Relaxed crystal structures

BaLaAg10 (Pmmm), relaxed in r2SCAN:
{"group": "Pmmm", "cell": {"a": 4.611, "b": 5.755, "c": 9.932}, "sites": [["Ba", "1a", 0, 0, 0], ["La", "1g", 0, 0.5, 0.5], ["Ag", "1d", 0.5, 0, 0.5], ["Ag", "1f", 0.5, 0.5, 0], ["Ag", "2q", 0, 0, 0.3392], ["Ag", "2r", 0, 0.5, 0.1735], ["Ag", "4v", 0.5, 0.2562, 0.259]]}

BaLa5Sb6 (C2/m), relaxed in r2SCAN:
{"group": "C2/m", "cell": {"a": 8.134, "b": 14.095, "c": 8.127, "beta": 109.53}, "sites": [["Ba", "2a", 0, 0, 0], ["La", "4g", 0, 0.3323, 0], ["La", "2d", 0, 0.5, 0.5], ["La", "4h", 0, 0.1632, 0.5], ["Sb", "4i", 0.7387, 0, 0.2555], ["Sb", "8j", 0.2595, 0.1733, 0.2577]]}

La32Sb31 (Pm-3m), no spin, relaxed in r2SCAN:
{"group": "Pm-3m", "cell": {"a": 13.11}, "sites": [["Sb", "3d", 0.5, 0, 0], ["Sb", "3c", 0, 0.5, 0.5], ["Sb", "1b", 0.5, 0.5, 0.5], ["Sb", "12i", 0, 0.2483, 0.2483], ["Sb", "12j", 0.5, 0.2497, 0.2497], ["La", "6e", 0.2569, 0, 0], ["La", "6f", 0.2503, 0.5, 0.5], ["La", "12h", 0.2512, 0.5, 0], ["La", "8g", 0.2501, 0.2501, 0.2501]]}

La6AgSb5 (C2/m), relaxed in r2SCAN:
{"group": "C2/m", "cell": {"a": 7.996, "b": 13.821, "c": 8.011, "beta": 109.28}, "sites": [["Ag", "2a", 0, 0, 0], ["Sb", "4g", 0, 0.333, 0], ["Sb", "2d", 0, 0.5, 0.5], ["Sb", "4h", 0, 0.165, 0.5], ["La", "4i", 0.7423, 0, 0.2557], ["La", "8j", 0.2572, 0.1716, 0.2545]]}

BaLa3Sb3 (R3c), relaxed in r2SCAN:
{"group": "R3c", "cell": {"a": 13.945, "c": 8.664}, "sites": [["Ba", "6a", 0, 0, 0.15], ["La", "18b", 0.8786, 0.2608, 0.6297], ["Sb", "18b", 0.8238, 0.044, 0.4265]]}

La7Sb6 (R3), no spin, relaxed in r2SCAN:
{"group": "R3", "cell": {"a": 13.638, "c": 8.509}, "sites": [["La", "3a", 0, 0, 0.15], ["La", "9b", 0.8811, 0.2585, 0.6262], ["La", "9b", 0.7306, 0.1351, 0.1175], ["Sb", "9b", 0.8283, 0.044, 0.4106], ["Sb", "9b", 0.954, 0.1714, 0.939]]}

BaLa4Si3 (I4/mcm), relaxed in r2SCAN:
{"group": "I4/mcm", "cell": {"a": 8.162, "c": 14.161}, "sites": [["Ba", "4c", 0, 0, 0], ["La", "16l", 0.1785, 0.6785, 0.1473], ["Si", "4a", 0, 0, 0.25], ["Si", "8h", 0.3931, 0.8931, 0]]}

La6AgBi5 (C2/m), relaxed in r2SCAN:
{"group": "C2/m", "cell": {"a": 8.098, "b": 13.998, "c": 8.126, "beta": 109.27}, "sites": [["Ag", "2a", 0, 0, 0], ["Bi", "4g", 0, 0.3333, 0], ["Bi", "2d", 0, 0.5, 0.5], ["Bi", "4h", 0, 0.1663, 0.5], ["La", "4i", 0.7454, 0, 0.2547], ["La", "8j", 0.2546, 0.1699, 0.2523]]}

La6AgSb5 (Cmcm), relaxed in r2SCAN:
{"group": "Cmcm", "cell": {"a": 4.587, "b": 77.911, "c": 4.644}, "sites": [["La", "4c", 0, 0.0199, 0.25], ["Sb", "4c", 0, 0.0605, 0.25], ["La", "4c", 0, 0.1031, 0.25], ["Sb", "4c", 0, 0.1446, 0.25], ["La", "4c", 0, 0.1869, 0.25], ["Sb", "4c", 0, 0.2289, 0.25], ["La", "4c", 0, 0.271, 0.25], ["Sb", "4c", 0, 0.3133, 0.25], ["La", "4c", 0, 0.3551, 0.25], ["Sb", "4c", 0, 0.3979, 0.25], ["La", "4c", 0, 0.4389, 0.25], ["Ag", "4c", 0, 0.4886, 0.25]]}

La6AgSb5 (I4/mmm), relaxed in r2SCAN:
{"group": "I4/mmm", "cell": {"a": 4.646, "c": 73.085}, "sites": [["La", "4c", 0, 0.5, 0], ["Ag", "4d", 0, 0.5, 0.25], ["Sb", "4e", 0, 0, 0.0353], ["La", "4e", 0, 0, 0.0874], ["Sb", "4e", 0, 0, 0.1314], ["La", "4e", 0, 0, 0.1758], ["Sb", "4e", 0, 0, 0.2242], ["La", "4e", 0, 0, 0.2814], ["Sb", "4e", 0, 0, 0.3241], ["La", "4e", 0, 0, 0.3682], ["Sb", "4e", 0, 0, 0.4129], ["La", "4e", 0, 0, 0.4556]]}
